Relaxed structures from a DFT study of these cases:
- MoCl5 adsorbed on a full inhibitor layer of butyltrihydroxysilane (bound by Si(nBu)(OH)3 → SiC4H11O3* + ½ H2; 5.6 per nm²) on bare TiN(100)
- the reaction MoCl5 → MoCl4* + Cl* at a full inhibitor layer of butyltrihydroxysilane (bound by Si(nBu)(OH)3 → SiC4H11O3* + ½ H2; 5.6 per nm²) on bare TiN(100)
- the reaction [C4H10O3Si]H* + MoCl5 → [C4H10O3Si]MoCl4* + HCl at a full inhibitor layer of butyltrihydroxysilane (bound by Si(nBu)(OH)3 → SiC4H11O3* + ½ H2; 5.6 per nm²) on bare TiN(100)
- MoCl5 adsorbed on a full inhibitor layer of butyltrihydroxysilane (bound by Si(nBu)(OH)3 → SiC4H11O3* + ½ H2; 5.6 per nm²), less one molecule per cell, on bare TiN(100)
- the reaction MoCl5 → MoCl4* + Cl* at a full inhibitor layer of butyltrihydroxysilane (bound by Si(nBu)(OH)3 → SiC4H11O3* + ½ H2; 5.6 per nm²), less one molecule per cell, on bare TiN(100)
- the reaction [C4H10O3Si]H* + MoCl5 → [C4H10O3Si]MoCl4* + HCl at a full inhibitor layer of butyltrihydroxysilane (bound by Si(nBu)(OH)3 → SiC4H11O3* + ½ H2; 5.6 per nm²), less one molecule per cell, on bare TiN(100)

They can include metastable forms and reference structures, such as a clean host or a free molecule. Learned potentials proposed many of the starting structures, and made any amorphous part.

A slab (C36Cl5H99MoN80O27Si9Ti80, net moment 2.3 μB), relaxed in r2SCAN+rVV10 with the first 80 atoms held:
337
Lattice="13.3585 0 0 0 13.3585 0 0 0 30" pbc="T T F"
N 0 0 6
N 6.679 0 6
Ti 4.676 0.668 6
Ti 11.355 0.668 6
N 2.672 1.336 6
N 9.351 1.336 6
Ti 0.668 2.004 6
Ti 7.347 2.004 6
N 5.343 2.672 6
N 12.023 2.672 6
Ti 3.34 3.34 6
Ti 10.019 3.34 6
N 1.336 4.008 6
N 8.015 4.008 6
Ti 6.011 4.676 6
Ti 12.691 4.676 6
N 4.008 5.343 6
N 10.687 5.343 6
Ti 2.004 6.011 6
Ti 8.683 6.011 6
N 0 6.679 6
N 6.679 6.679 6
Ti 4.676 7.347 6
Ti 11.355 7.347 6
N 2.672 8.015 6
N 9.351 8.015 6
Ti 0.668 8.683 6
Ti 7.347 8.683 6
N 5.343 9.351 6
N 12.023 9.351 6
Ti 3.34 10.019 6
Ti 10.019 10.019 6
N 1.336 10.687 6
N 8.015 10.687 6
Ti 6.011 11.355 6
Ti 12.691 11.355 6
N 4.008 12.023 6
N 10.687 12.023 6
Ti 2.004 12.691 6
Ti 8.683 12.691 6
Ti 0 0 8.112
Ti 6.679 0 8.112
N 4.676 0.668 8.112
N 11.355 0.668 8.112
Ti 2.672 1.336 8.112
Ti 9.351 1.336 8.112
N 0.668 2.004 8.112
N 7.347 2.004 8.112
Ti 5.343 2.672 8.112
Ti 12.023 2.672 8.112
N 3.34 3.34 8.112
N 10.019 3.34 8.112
Ti 1.336 4.008 8.112
Ti 8.015 4.008 8.112
N 6.011 4.676 8.112
N 12.691 4.676 8.112
Ti 4.008 5.343 8.112
Ti 10.687 5.343 8.112
N 2.004 6.011 8.112
N 8.683 6.011 8.112
Ti 0 6.679 8.112
Ti 6.679 6.679 8.112
N 4.676 7.347 8.112
N 11.355 7.347 8.112
Ti 2.672 8.015 8.112
Ti 9.351 8.015 8.112
N 0.668 8.683 8.112
N 7.347 8.683 8.112
Ti 5.343 9.351 8.112
Ti 12.023 9.351 8.112
N 3.34 10.019 8.112
N 10.019 10.019 8.112
Ti 1.336 10.687 8.112
Ti 8.015 10.687 8.112
N 6.011 11.355 8.112
N 12.691 11.355 8.112
Ti 4.008 12.023 8.112
Ti 10.687 12.023 8.112
N 2.004 12.691 8.112
N 8.683 12.691 8.112
N 6.676 0.003 10.249
Ti 4.678 0.67 10.235
Ti 11.363 0.666 10.225
N 9.355 1.343 10.234
Ti 0.668 2.001 10.241
Ti 7.342 2.004 10.213
N 5.344 2.677 10.244
Ti 3.34 3.334 10.222
Ti 10.018 3.341 10.236
N 1.338 4.007 10.247
Ti 6.012 4.688 10.238
Ti 12.694 4.67 10.223
N 10.689 5.342 10.246
Ti 2.004 6.016 10.237
Ti 8.687 6.014 10.219
N 6.681 6.678 10.25
Ti 11.357 7.345 10.234
Ti 4.678 7.351 10.22
N 2.673 8.018 10.248
Ti 0.668 8.684 10.225
Ti 7.34 8.668 10.22
N 12.03 9.351 10.243
Ti 3.336 10.024 10.237
Ti 10.036 10.001 10.207
N 8.018 10.686 10.234
Ti 6 11.361 10.211
Ti 12.698 11.357 10.243
Ti 2.008 12.689 10.231
Ti 8.678 12.715 10.207
N 2.672 1.333 10.271
N 12.023 2.67 10.266
N 8.015 4.01 10.263
N 4.007 5.345 10.265
N 0.001 6.679 10.267
N 9.352 8.012 10.256
N 5.343 9.355 10.26
N 1.337 10.688 10.272
N 4.007 12.026 10.251
N 10.685 12.02 10.26
N 0.002 13.356 10.252
Ti 8.022 10.688 12.22
N 11.349 0.642 12.294
N 4.679 0.679 12.321
Ti 9.348 1.341 12.303
N 0.664 2.008 12.334
N 7.354 1.993 12.264
Ti 5.343 2.671 12.327
N 3.348 3.325 12.278
N 10.009 3.344 12.331
Ti 1.336 4.008 12.331
N 6.007 4.696 12.326
N 12.698 4.659 12.28
Ti 10.686 5.337 12.33
N 1.996 6.026 12.323
N 8.689 6.002 12.277
Ti 6.687 6.702 12.348
N 4.688 7.345 12.277
N 11.347 7.357 12.317
Ti 2.675 8.025 12.334
N 0.677 8.675 12.286
N 7.346 8.71 12.305
Ti 12.022 9.362 12.333
N 3.333 10.038 12.319
N 10.015 10.004 12.27
N 6.038 11.346 12.271
N 12.672 11.364 12.338
Ti 4.029 12.029 12.342
Ti 10.658 12.008 12.337
N 2.015 12.675 12.292
N 8.667 12.701 12.258
Ti 13.348 13.349 12.342
Ti 12.022 2.659 12.433
Ti 8.016 4.016 12.425
Ti 4.018 5.351 12.427
Ti 0.005 6.681 12.438
Ti 9.363 8.029 12.445
Ti 6.719 0 12.485
Ti 2.671 1.332 12.453
Ti 5.352 9.362 12.45
Ti 1.338 10.695 12.458
O 9.222 7.976 14.346
O 6.684 13.271 14.341
O 2.551 1.201 14.399
O 11.856 2.514 14.377
O 5.508 2.758 14.405
O 7.878 3.923 14.368
O 1.52 4.073 14.412
O 3.872 5.277 14.371
O 10.864 5.377 14.415
O 13.208 6.597 14.382
O 6.854 6.891 14.445
O 2.879 8.106 14.415
O 5.198 9.341 14.35
O 12.189 9.432 14.406
O 1.175 10.633 14.425
O 4.321 12.067 14.442
O 0.174 0.031 14.452
O 9.463 1.273 14.452
H 9.394 0.31 14.697
Cl 9.875 11.744 14.778
H 5.155 1.957 14.946
H 10.481 4.589 14.944
H 11.76 8.668 14.943
H 1.126 3.294 14.957
H 6.511 6.101 14.983
H 2.476 7.337 14.958
H 3.869 11.348 15
H 13.075 12.654 14.985
H 3.78 0.95 15.245
H 13.034 2.35 15.225
H 9.011 3.678 15.193
H 5.05 5.101 15.208
H 1.013 6.411 15.233
H 10.336 7.736 15.206
H 6.561 9.435 15.194
Si 10.606 2.121 15.334
Si 6.623 3.565 15.329
Si 2.626 4.894 15.332
Si 11.954 6.217 15.341
Si 3.992 8.92 15.344
H 2.363 10.423 15.295
Si 5.48 12.876 15.336
Si 1.3 0.847 15.367
Si 7.957 7.773 15.357
Si 13.295 10.199 15.372
O 9.874 3.527 15.735
O 5.91 4.978 15.749
O 11.198 7.611 15.747
O 7.358 9.224 15.737
H 11.587 11.596 15.746
O 4.657 0.891 15.75
O 0.548 2.26 15.755
O 1.883 6.293 15.761
O 3.221 10.293 15.825
O 12.564 11.589 15.899
H 7.447 1.62 16.519
H 8.859 5.848 16.504
H 4.849 6.98 16.518
H 11.607 0.295 16.613
H 3.387 2.953 16.601
H 12.824 4.313 16.573
H 1.004 8.372 16.64
H 6.522 11.066 16.599
C 7.135 2.624 16.835
C 4.556 7.987 16.83
H 2.039 12.314 16.761
C 1.841 0.019 16.935
C 11.17 1.266 16.861
C 3.148 3.993 16.855
C 12.482 5.315 16.861
C 8.484 6.82 16.857
C 0.276 9.158 16.858
C 6.089 12.037 16.856
H 12.682 8.639 17.02
H 4.108 4.436 17.141
H 5.495 8.468 17.13
H 2.826 0.45 17.155
H 12.013 1.872 17.217
H 8.056 3.11 17.173
H 0.027 5.828 17.21
H 9.367 7.342 17.24
H 6.963 12.632 17.161
H 9.353 0.443 17.716
H 5.259 2.018 17.746
H 10.577 4.725 17.72
H 6.587 6.149 17.68
H 4.213 11.379 17.728
H 1.272 3.545 17.848
H 2.679 7.439 17.775
C 10.172 1.111 18.007
C 6.173 2.546 18.026
C 11.501 5.216 18.034
C 7.514 6.607 18.025
C 3.63 7.904 18.05
C 5.124 11.901 18.038
H 0.019 13.01 18.044
C 2.22 4.041 18.073
C 0.956 0.197 18.175
H 9.719 2.081 18.24
C 0.629 9.858 18.175
H 1.669 10.198 18.151
H 0.682 1.253 18.288
H 5.87 3.558 18.312
H 1.975 5.083 18.308
H 0.01 10.752 18.306
H 11.221 6.222 18.364
H 3.393 8.913 18.402
Cl 9.31 10.833 18.442
H 4.804 12.893 18.378
H 7.252 7.579 18.453
H 8.453 4.784 18.654
H 12.429 3.461 18.844
H 4.537 6.112 18.793
H 7.163 0.863 18.919
H 6.107 10.169 18.852
H 3.152 2.361 19.014
H 11.31 12.954 19.011
C 8.127 5.728 19.111
C 6.807 1.855 19.228
C 12.108 4.447 19.203
C 4.273 7.105 19.178
H 0.923 7.979 19.175
C 5.741 11.14 19.207
C 10.853 0.56 19.253
C 2.863 3.383 19.286
H 1.986 12.052 19.318
H 12.695 8.686 19.417
C 0.405 8.926 19.363
H 11.674 1.227 19.539
H 7.701 2.415 19.527
H 3.799 3.903 19.521
H 13.023 4.955 19.529
H 9.036 6.208 19.486
H 5.222 7.578 19.454
H 6.63 11.698 19.546
C 1.645 13.083 19.453
H 2.552 0.319 19.613
H 6.29 4.913 19.938
H 3.883 10.429 20.036
H 10.25 3.758 20.085
H 9.051 13.122 20.122
H 4.977 1.144 20.151
H 2.439 6.509 20.176
H 1.019 2.864 20.295
C 7.195 5.425 20.275
C 9.91 0.39 20.425
C 5.872 1.711 20.419
C 11.166 4.275 20.384
C 3.407 6.957 20.417
C 4.782 10.953 20.37
C 1.97 3.353 20.516
H 13.205 12.565 20.552
H 9.45 1.329 20.743
C 0.864 9.514 20.687
H 1.927 9.759 20.664
Mo 8.92 10.847 20.716
C 0.749 13.168 20.68
H 5.546 2.687 20.786
H 10.875 5.24 20.804
H 6.882 6.337 20.785
H 4.469 11.915 20.784
H 0.433 0.836 20.873
H 1.745 4.362 20.868
H 3.215 7.923 20.885
H 0.321 10.431 20.915
H 7.683 4.784 21.014
Cl 8.074 8.766 20.978
H 6.36 1.186 21.243
H 11.633 3.692 21.182
H 3.891 6.32 21.16
H 5.233 10.373 21.175
H 2.442 2.811 21.337
H 10.403 13.314 21.294
H 0.7 8.818 21.512
Cl 10.973 10.569 21.611
H 1.264 12.807 21.573
Cl 7.632 11.97 22.246

A slab (C36Cl5H99MoN80O27Si9Ti80, net moment 2.2 μB), relaxed in r2SCAN+rVV10 with the first 80 atoms held:
337
Lattice="13.3585 0 0 0 13.3585 0 0 0 30" pbc="T T F"
N 0 0 6
N 6.679 0 6
Ti 4.676 0.668 6
Ti 11.355 0.668 6
N 2.672 1.336 6
N 9.351 1.336 6
Ti 0.668 2.004 6
Ti 7.347 2.004 6
N 5.343 2.672 6
N 12.023 2.672 6
Ti 3.34 3.34 6
Ti 10.019 3.34 6
N 1.336 4.008 6
N 8.015 4.008 6
Ti 6.011 4.676 6
Ti 12.691 4.676 6
N 4.008 5.343 6
N 10.687 5.343 6
Ti 2.004 6.011 6
Ti 8.683 6.011 6
N 0 6.679 6
N 6.679 6.679 6
Ti 4.676 7.347 6
Ti 11.355 7.347 6
N 2.672 8.015 6
N 9.351 8.015 6
Ti 0.668 8.683 6
Ti 7.347 8.683 6
N 5.343 9.351 6
N 12.023 9.351 6
Ti 3.34 10.019 6
Ti 10.019 10.019 6
N 1.336 10.687 6
N 8.015 10.687 6
Ti 6.011 11.355 6
Ti 12.691 11.355 6
N 4.008 12.023 6
N 10.687 12.023 6
Ti 2.004 12.691 6
Ti 8.683 12.691 6
Ti 0 0 8.112
Ti 6.679 0 8.112
N 4.676 0.668 8.112
N 11.355 0.668 8.112
Ti 2.672 1.336 8.112
Ti 9.351 1.336 8.112
N 0.668 2.004 8.112
N 7.347 2.004 8.112
Ti 5.343 2.672 8.112
Ti 12.023 2.672 8.112
N 3.34 3.34 8.112
N 10.019 3.34 8.112
Ti 1.336 4.008 8.112
Ti 8.015 4.008 8.112
N 6.011 4.676 8.112
N 12.691 4.676 8.112
Ti 4.008 5.343 8.112
Ti 10.687 5.343 8.112
N 2.004 6.011 8.112
N 8.683 6.011 8.112
Ti 0 6.679 8.112
Ti 6.679 6.679 8.112
N 4.676 7.347 8.112
N 11.355 7.347 8.112
Ti 2.672 8.015 8.112
Ti 9.351 8.015 8.112
N 0.668 8.683 8.112
N 7.347 8.683 8.112
Ti 5.343 9.351 8.112
Ti 12.023 9.351 8.112
N 3.34 10.019 8.112
N 10.019 10.019 8.112
Ti 1.336 10.687 8.112
Ti 8.015 10.687 8.112
N 6.011 11.355 8.112
N 12.691 11.355 8.112
Ti 4.008 12.023 8.112
Ti 10.687 12.023 8.112
N 2.004 12.691 8.112
N 8.683 12.691 8.112
N 6.676 0.004 10.25
Ti 4.679 0.672 10.236
Ti 11.362 0.669 10.224
N 9.355 1.344 10.233
Ti 0.668 2.002 10.24
Ti 7.342 2.006 10.214
N 5.344 2.678 10.246
Ti 3.34 3.335 10.224
Ti 10.017 3.341 10.237
N 1.338 4.007 10.247
Ti 6.013 4.687 10.241
Ti 12.693 4.668 10.224
N 10.689 5.341 10.246
Ti 2.004 6.014 10.238
Ti 8.686 6.013 10.221
Ti 4.678 7.35 10.221
Ti 11.357 7.344 10.235
N 2.673 8.018 10.248
Ti 0.668 8.682 10.224
Ti 7.341 8.668 10.222
N 12.03 9.35 10.242
Ti 3.337 10.024 10.237
Ti 10.035 9.999 10.206
N 8.018 10.686 10.234
Ti 6.001 11.362 10.212
Ti 12.698 11.355 10.241
Ti 2.01 12.691 10.229
Ti 8.676 12.716 10.206
N 0.002 13.356 10.247
N 2.672 1.334 10.27
N 12.022 2.67 10.267
N 8.014 4.01 10.265
N 4.007 5.344 10.267
N 0 6.677 10.267
N 6.681 6.678 10.25
N 9.352 8.011 10.257
N 5.343 9.355 10.26
N 1.338 10.688 10.268
N 4.008 12.026 10.25
N 10.685 12.02 10.258
Ti 8.023 10.688 12.22
N 11.348 0.641 12.292
N 4.68 0.682 12.322
Ti 9.348 1.342 12.301
N 0.662 2.008 12.331
N 7.354 1.996 12.268
Ti 5.344 2.674 12.33
N 3.346 3.325 12.281
N 10.008 3.343 12.334
Ti 1.334 4.005 12.331
N 6.007 4.697 12.331
N 12.696 4.656 12.283
Ti 10.686 5.336 12.33
N 1.996 6.023 12.326
N 8.689 6.003 12.28
Ti 6.688 6.701 12.348
N 4.686 7.343 12.278
N 11.348 7.355 12.32
Ti 2.673 8.024 12.332
N 0.677 8.673 12.285
N 7.35 8.71 12.307
Ti 12.023 9.359 12.33
N 3.334 10.038 12.321
N 10.016 10.002 12.268
N 6.04 11.348 12.273
N 12.67 11.364 12.335
Ti 4.032 12.031 12.342
Ti 10.657 12.007 12.327
N 2.016 12.677 12.288
N 8.667 12.702 12.256
Ti 13.346 13.35 12.333
Ti 12.021 2.658 12.438
Ti 8.016 4.016 12.436
Ti 4.014 5.35 12.43
Ti 0.005 6.678 12.436
Ti 9.365 8.029 12.448
Ti 5.353 9.362 12.444
Ti 1.339 10.697 12.441
Ti 6.719 0.003 12.486
Ti 2.671 1.332 12.453
O 5.21 9.327 14.347
O 6.689 13.287 14.346
O 0.162 0.04 14.426
O 2.543 1.213 14.399
O 9.458 1.268 14.444
O 11.853 2.505 14.387
O 5.512 2.772 14.417
O 7.88 3.933 14.382
O 1.508 4.061 14.423
O 3.862 5.265 14.379
O 10.854 5.375 14.424
O 13.211 6.579 14.384
O 6.861 6.898 14.445
O 9.239 7.976 14.357
O 2.871 8.099 14.416
O 12.189 9.425 14.407
O 1.173 10.646 14.406
O 4.331 12.083 14.435
H 9.367 0.308 14.689
Cl 9.835 11.72 14.774
H 10.483 4.584 14.95
H 5.159 1.974 14.958
H 1.111 3.29 14.966
H 6.505 6.117 14.988
H 2.476 7.331 14.963
H 11.786 8.652 14.954
H 3.882 11.351 14.987
H 13.053 12.666 14.953
H 9.021 3.664 15.22
H 5.039 5.121 15.213
H 1.016 6.394 15.232
H 10.361 7.745 15.229
H 6.568 9.438 15.198
H 2.37 10.435 15.244
H 3.782 0.962 15.259
Si 10.605 2.098 15.339
H 13.023 2.334 15.258
Si 6.619 3.592 15.342
Si 2.62 4.878 15.343
Si 11.958 6.205 15.344
Si 3.992 8.919 15.329
Si 13.287 10.224 15.348
Si 5.482 12.89 15.336
Si 1.289 0.839 15.354
Si 7.964 7.777 15.354
O 7.364 9.227 15.744
H 11.553 11.605 15.679
O 4.657 0.901 15.764
O 0.532 2.233 15.789
O 9.881 3.506 15.757
O 5.901 5.006 15.755
O 1.881 6.28 15.772
O 11.229 7.612 15.762
O 3.233 10.31 15.775
O 12.529 11.605 15.852
H 11.755 0.342 16.597
H 7.433 1.662 16.551
H 3.393 2.927 16.572
H 12.703 4.257 16.609
H 8.806 5.842 16.553
H 4.776 6.977 16.56
H 0.671 8.25 16.57
H 6.464 11.046 16.598
H 2.087 12.254 16.577
C 4.511 8.002 16.841
C 11.106 1.181 16.858
C 7.133 2.672 16.861
C 3.135 3.953 16.858
C 12.462 5.294 16.869
C 8.469 6.838 16.87
C 0.428 9.281 16.85
C 6.072 12.034 16.857
C 1.831 13.281 16.862
H 2.791 0.37 17.148
H 8.065 3.156 17.177
H 4.084 4.4 17.173
H 0.059 5.733 17.177
H 9.374 7.339 17.234
H 5.457 8.461 17.151
H 1.381 9.71 17.182
H 6.965 12.595 17.17
H 9.333 13.342 17.163
H 11.74 1.875 17.425
C 9.945 0.693 17.732
H 6.575 6.219 17.739
H 2.59 7.545 17.745
H 11.836 8.896 17.736
H 4.147 11.49 17.7
H 5.261 2.114 17.809
H 1.225 3.495 17.789
H 10.566 4.833 17.818
H 13.315 12.823 17.865
H 9.299 1.538 17.977
C 7.499 6.71 18.049
C 3.548 7.984 18.035
C 12.813 9.287 18.034
C 5.091 11.932 18.031
C 6.199 2.606 18.074
C 2.185 3.94 18.062
C 11.507 5.33 18.068
C 0.928 13.264 18.1
H 11.253 6.369 18.304
H 3.335 9.013 18.349
H 0.734 0.934 18.428
H 5.94 3.624 18.387
H 1.974 4.971 18.372
H 7.224 7.71 18.401
H 12.643 10.318 18.369
H 4.845 12.937 18.395
H 8.415 4.937 18.836
H 0.228 7.449 18.821
H 5.918 10.105 18.79
H 11.035 12.54 18.825
H 7.132 0.863 18.92
H 3.018 2.152 18.907
H 4.366 6.188 18.871
H 1.792 11.461 18.863
C 10.382 0.036 19.041
H 12.386 3.632 19.036
C 6.837 1.868 19.249
C 2.781 3.172 19.237
C 8.118 5.928 19.202
C 4.122 7.203 19.21
C 0.007 8.459 19.188
Cl 9.212 9.85 19.222
C 5.652 11.097 19.177
C 1.573 12.472 19.231
C 12.124 4.665 19.293
H 7.767 2.377 19.533
H 3.74 3.626 19.511
H 13.073 5.16 19.529
H 9.044 6.424 19.513
H 5.075 7.653 19.508
H 0.969 8.88 19.501
H 6.592 11.54 19.522
H 2.545 12.915 19.473
H 9.49 12.979 19.526
H 12.012 1.369 19.594
C 11.064 1.003 19.996
H 3.724 10.556 20.013
H 6.276 5.248 20.133
H 11.466 7.944 20.087
H 4.995 1.243 20.211
H 10.426 1.87 20.184
H 0.919 2.638 20.222
H 2.242 6.658 20.151
H 10.265 4.192 20.309
C 4.686 10.957 20.344
H 13.096 11.946 20.255
C 7.198 5.769 20.404
C 3.193 7.128 20.413
C 12.428 8.372 20.379
C 5.926 1.757 20.463
C 1.874 3.117 20.457
C 11.223 4.675 20.519
C 0.712 12.385 20.479
H 1.654 4.12 20.832
H 11.009 5.694 20.847
H 6.92 6.741 20.818
H 2.972 8.124 20.803
H 12.251 9.367 20.799
H 4.492 11.924 20.816
H 0.533 0.016 20.907
H 5.663 2.744 20.851
H 11.279 0.53 20.954
H 5.081 10.29 21.112
H 7.683 5.201 21.201
H 3.642 6.547 21.222
H 12.837 7.751 21.18
H 1.183 11.77 21.249
H 6.407 1.198 21.268
H 2.338 2.552 21.269
H 11.687 4.145 21.353
Mo 9.443 10.099 21.465
Cl 7.646 11.211 22.234
Cl 9.366 8.025 22.336
Cl 11.101 11.367 22.34
